Relaxed crystal structures

K3AlO3 (C2/m), relaxed in HSE06:
{"group": "C2/m", "cell": {"a": 6.965, "b": 11.076, "c": 6.482, "beta": 102.59}, "sites": [["K", "4g", 0, 0.198, 0], ["K", "4h", 0, 0.2642, 0.5], ["K", "4i", 0.3717, 0, 0.1479], ["Al", "4i", 0.1613, 0, 0.6459], ["O", "4i", 0.1012, 0, 0.3569], ["O", "8j", 0.2185, 0.3698, 0.2382]]}
